Relaxed structures: V4Cr

A uniaxial stress strained V4Cr along [0001]. Positive strain is tensile. Indices refer to the conventional cell of the ordered crystal (R-3m). On the cubic axes of the simpler crystal in which V and Cr aren't told apart, [0001] is of the type <111>. The atoms and the rest of the lattice relaxed, so that the only stress is the imposed one.

V4Cr (R-3m), relaxed in PBEsol (GPAW):
{"group": "R-3m", "cell": {"a": 4.138, "c": 12.763}, "sites": [["Cr", "3a", 0, 0, 0], ["V", "6c", 0, 0, 0.1954], ["V", "6c", 0, 0, 0.397]]}

V4Cr (R-3m), relaxed in BEEF-vdW (VASP):
{"group": "R-3m", "cell": {"a": 4.18, "c": 12.913}, "sites": [["Cr", "3a", 0, 0, 0], ["V", "6c", 0, 0, 0.1952], ["V", "6c", 0, 0, 0.397]]}

V4Cr (R-3m), -1% uniaxial strain along [0001], relaxed in r2SCAN (VASP):
{"group": "R-3m", "cell": {"a": 4.178, "c": 12.706}, "sites": [["Cr", "3a", 0, 0, 0], ["V", "6c", 0, 0, 0.1939], ["V", "6c", 0, 0, 0.3965]]}

V4Cr (R-3m), -1% uniaxial strain along [0001], relaxed in PBEsol (GPAW):
{"group": "R-3m", "cell": {"a": 4.155, "c": 12.635}, "sites": [["Cr", "3a", 0, 0, 0], ["V", "6c", 0, 0, 0.1954], ["V", "6c", 0, 0, 0.3972]]}

V4Cr (R-3m), -1% uniaxial strain along [0001], relaxed in BEEF-vdW (VASP):
{"group": "R-3m", "cell": {"a": 4.198, "c": 12.783}, "sites": [["Cr", "3a", 0, 0, 0], ["V", "6c", 0, 0, 0.1952], ["V", "6c", 0, 0, 0.3971]]}

V4Cr (R-3m), -2% uniaxial strain along [0001], relaxed in r2SCAN (VASP):
{"group": "R-3m", "cell": {"a": 4.196, "c": 12.577}, "sites": [["Cr", "3a", 0, 0, 0], ["V", "6c", 0, 0, 0.194], ["V", "6c", 0, 0, 0.3967]]}

V4Cr (R-3m), -2% uniaxial strain along [0001], relaxed in PBEsol (GPAW):
{"group": "R-3m", "cell": {"a": 4.174, "c": 12.508}, "sites": [["Cr", "3a", 0, 0, 0], ["V", "6c", 0, 0, 0.1955], ["V", "6c", 0, 0, 0.3973]]}

V4Cr (R-3m), -2% uniaxial strain along [0001], relaxed in BEEF-vdW (VASP):
{"group": "R-3m", "cell": {"a": 4.216, "c": 12.654}, "sites": [["Cr", "3a", 0, 0, 0], ["V", "6c", 0, 0, 0.1953], ["V", "6c", 0, 0, 0.3973]]}

V4Cr (R-3m), -3% uniaxial strain along [0001], relaxed in r2SCAN (VASP):
{"group": "R-3m", "cell": {"a": 4.215, "c": 12.449}, "sites": [["Cr", "3a", 0, 0, 0], ["V", "6c", 0, 0, 0.1942], ["V", "6c", 0, 0, 0.3971]]}

V4Cr (R-3m), -3% uniaxial strain along [0001], relaxed in PBEsol (GPAW):
{"group": "R-3m", "cell": {"a": 4.193, "c": 12.38}, "sites": [["Cr", "3a", 0, 0, 0], ["V", "6c", 0, 0, 0.1956], ["V", "6c", 0, 0, 0.3976]]}

V4Cr (R-3m), -3% uniaxial strain along [0001], relaxed in BEEF-vdW (VASP):
{"group": "R-3m", "cell": {"a": 4.236, "c": 12.525}, "sites": [["Cr", "3a", 0, 0, 0], ["V", "6c", 0, 0, 0.1954], ["V", "6c", 0, 0, 0.3976]]}

V4Cr (R-3m), -3% uniaxial strain along [0001], other dimensions held, relaxed in r2SCAN (VASP):
{"group": "R-3m", "cell": {"a": 4.161, "c": 12.449}, "sites": [["Cr", "3a", 0, 0, 0], ["V", "6c", 0, 0, 0.1943], ["V", "6c", 0, 0, 0.3968]]}

V4Cr (R-3m), -3% uniaxial strain along [0001], other dimensions held, relaxed in PBEsol (GPAW):
{"group": "R-3m", "cell": {"a": 4.138, "c": 12.38}, "sites": [["Cr", "3a", 0, 0, 0], ["V", "6c", 0, 0, 0.1958], ["V", "6c", 0, 0, 0.3974]]}

V4Cr (R-3m), -3% uniaxial strain along [0001], other dimensions held, relaxed in BEEF-vdW (VASP):
{"group": "R-3m", "cell": {"a": 4.18, "c": 12.525}, "sites": [["Cr", "3a", 0, 0, 0], ["V", "6c", 0, 0, 0.1955], ["V", "6c", 0, 0, 0.3974]]}
